Relaxed crystal structures

La4AuO4I3 (Amm2), relaxed in rev-vdW-DF2:
{"group": "Amm2", "cell": {"a": 4.146, "b": 8.294, "c": 16.86}, "sites": [["La", "2a", 0, 0, 0], ["La", "2a", 0, 0, 0.495], ["La", "4e", 0.5, 0.2442, 0.6385], ["Au", "2a", 0, 0, 0.7373], ["O", "2b", 0.5, 0, 0.0695], ["O", "2b", 0.5, 0, 0.5633], ["O", "4d", 0, 0.247, 0.5664], ["I", "2a", 0, 0, 0.2416], ["I", "4e", 0.5, 0.2387, 0.8858]]}

InOI (Pmmn), relaxed in rev-vdW-DF2:
{"group": "Pmmn", "origin": 2, "cell": {"a": 3.844, "b": 4.065, "c": 9.424}, "sites": [["In", "2b", 0.25, 0.75, 0.1054], ["O", "2a", 0.25, 0.25, 0.0279], ["I", "2a", 0.25, 0.25, 0.6647]]}

AlOI (Pmmn), relaxed in rev-vdW-DF2:
{"group": "Pmmn", "origin": 2, "cell": {"a": 3.518, "b": 3.657, "c": 9.012}, "sites": [["Al", "2b", 0.25, 0.75, 0.0894], ["O", "2a", 0.25, 0.25, 0.0334], ["I", "2a", 0.25, 0.25, 0.683]]}

TaO2I (Cmcm), relaxed in rev-vdW-DF2:
{"group": "Cmcm", "cell": {"a": 3.86, "b": 21.017, "c": 3.797}, "sites": [["Ta", "4c", 0, 0.0665, 0.25], ["O", "4c", 0, 0.9683, 0.25], ["O", "4c", 0, 0.5739, 0.25], ["I", "4c", 0, 0.8251, 0.25]]}

LuAsOI (P-3m1), relaxed in rev-vdW-DF2:
{"group": "P-3m1", "cell": {"a": 3.783, "c": 15.089}, "sites": [["Lu", "2d", "1/3", "2/3", 0.092], ["O", "2d", "1/3", "2/3", 0.9436], ["I", "2c", 0, 0, 0.2352], ["As", "2d", "1/3", "2/3", 0.5445]]}

SnI2·2H2O (I-4m2), relaxed in rev-vdW-DF2:
{"group": "I-4m2", "cell": {"a": 6.261, "c": 9.285}, "sites": [["Sn", "2a", 0, 0, 0], ["I", "4f", 0, 0.5, 0.9803], ["O", "4e", 0, 0, 0.2666], ["H", "8i", 0.1269, 0, 0.329]]}

SnI2·3H2O (C2), relaxed in rev-vdW-DF2:
{"group": "C2", "cell": {"a": 8.801, "b": 9.842, "c": 6.114, "beta": 120.84}, "sites": [["Sn", "2a", 0, 0.986, 0], ["I", "4c", 0.2474, 0.2853, 0.9985], ["O", "4c", 0.1927, 0.9785, 0.4671], ["O", "2b", 0.5, 0.0649, 0.5], ["H", "4c", 0.3152, 0.9982, 0.5067], ["H", "4c", 0.203, 0.9104, 0.592], ["H", "4c", 0.4426, 0.1271, 0.3517]]}

SnI2·2H2O (Fmm2), relaxed in rev-vdW-DF2:
{"group": "Fmm2", "cell": {"a": 8.654, "b": 10.679, "c": 7.605}, "sites": [["Sn", "4a", 0, 0, 0], ["O", "8d", 0.2151, 0, 0.4371], ["H", "16e", 0.1661, 0.0725, 0.4957], ["I", "8c", 0, 0.1983, 0.726]]}

LaInOI2 (P4/nmm), relaxed in rev-vdW-DF2:
{"group": "P4/nmm", "origin": 2, "cell": {"a": 4.155, "c": 17.846}, "sites": [["La", "2c", 0.25, 0.25, 0.0664], ["O", "2a", 0.75, 0.25, 0], ["I", "2c", 0.25, 0.25, 0.8292], ["I", "2c", 0.25, 0.25, 0.3395], ["In", "2c", 0.25, 0.25, 0.5754]]}

LaGaOI2 (P4/nmm), relaxed in rev-vdW-DF2:
{"group": "P4/nmm", "origin": 2, "cell": {"a": 4.268, "c": 15.748}, "sites": [["La", "2c", 0.25, 0.25, 0.0719], ["O", "2a", 0.75, 0.25, 0], ["I", "2c", 0.25, 0.25, 0.8146], ["I", "2c", 0.25, 0.25, 0.3617], ["Ga", "2c", 0.25, 0.25, 0.5845]]}

Lu2ZrO4I2 (I4/mmm), relaxed in rev-vdW-DF2:
{"group": "I4/mmm", "cell": {"a": 3.741, "c": 23.725}, "sites": [["Lu", "4e", 0, 0, 0.3998], ["Zr", "2a", 0, 0, 0], ["O", "8g", 0, 0.5, 0.0528], ["I", "4e", 0, 0, 0.1803]]}

Lu2O2ICl (P4mm), relaxed in rev-vdW-DF2:
{"group": "P4mm", "cell": {"a": 3.792, "c": 8.379}, "sites": [["O", "2c", 0.5, 0, 0], ["Lu", "1a", 0, 0, 0.1307], ["Lu", "1b", 0.5, 0.5, 0.8673], ["I", "1b", 0.5, 0.5, 0.3567], ["Cl", "1a", 0, 0, 0.6956]]}

Lu2O2ICl (P4/nmm), relaxed in rev-vdW-DF2:
{"group": "P4/nmm", "origin": 2, "cell": {"a": 3.846, "c": 15.722}, "sites": [["Cl", "2c", 0.25, 0.25, 0.0519], ["Lu", "2c", 0.25, 0.25, 0.8624], ["O", "4f", 0.75, 0.25, 0.207], ["Lu", "2c", 0.25, 0.25, 0.2757], ["I", "2c", 0.25, 0.25, 0.6043]]}

Lu2O2IBr (P4/nmm), relaxed in rev-vdW-DF2:
{"group": "P4/nmm", "origin": 2, "cell": {"a": 3.812, "c": 17.484}, "sites": [["Br", "2c", 0.25, 0.25, 0.0794], ["Lu", "2c", 0.25, 0.25, 0.8272], ["O", "4f", 0.75, 0.25, 0.2355], ["Lu", "2c", 0.25, 0.25, 0.2979], ["I", "2c", 0.25, 0.25, 0.5938]]}

Lu2O2IBr (R-3m), relaxed in rev-vdW-DF2:
{"group": "R-3m", "cell": {"a": 3.792, "c": 61.116}, "sites": [["Br", "6c", 0, 0, 0.693], ["Lu", "6c", 0, 0, 0.0572], ["O", "6c", 0, 0, 0.3994], ["O", "6c", 0, 0, 0.0937], ["Lu", "6c", 0, 0, 0.4358], ["I", "6c", 0, 0, 0.8044]]}

Lu2O2IBr (Pmm2), relaxed in rev-vdW-DF2:
{"group": "Pmm2", "cell": {"a": 3.802, "b": 4.113, "c": 9.301}, "sites": [["Lu", "1b", 0, 0.5, 0.104], ["Lu", "1c", 0.5, 0, 0.8897], ["O", "1a", 0, 0, 0.0215], ["O", "1d", 0.5, 0.5, 0.9723], ["I", "1d", 0.5, 0.5, 0.3491], ["Br", "1a", 0, 0, 0.6708]]}
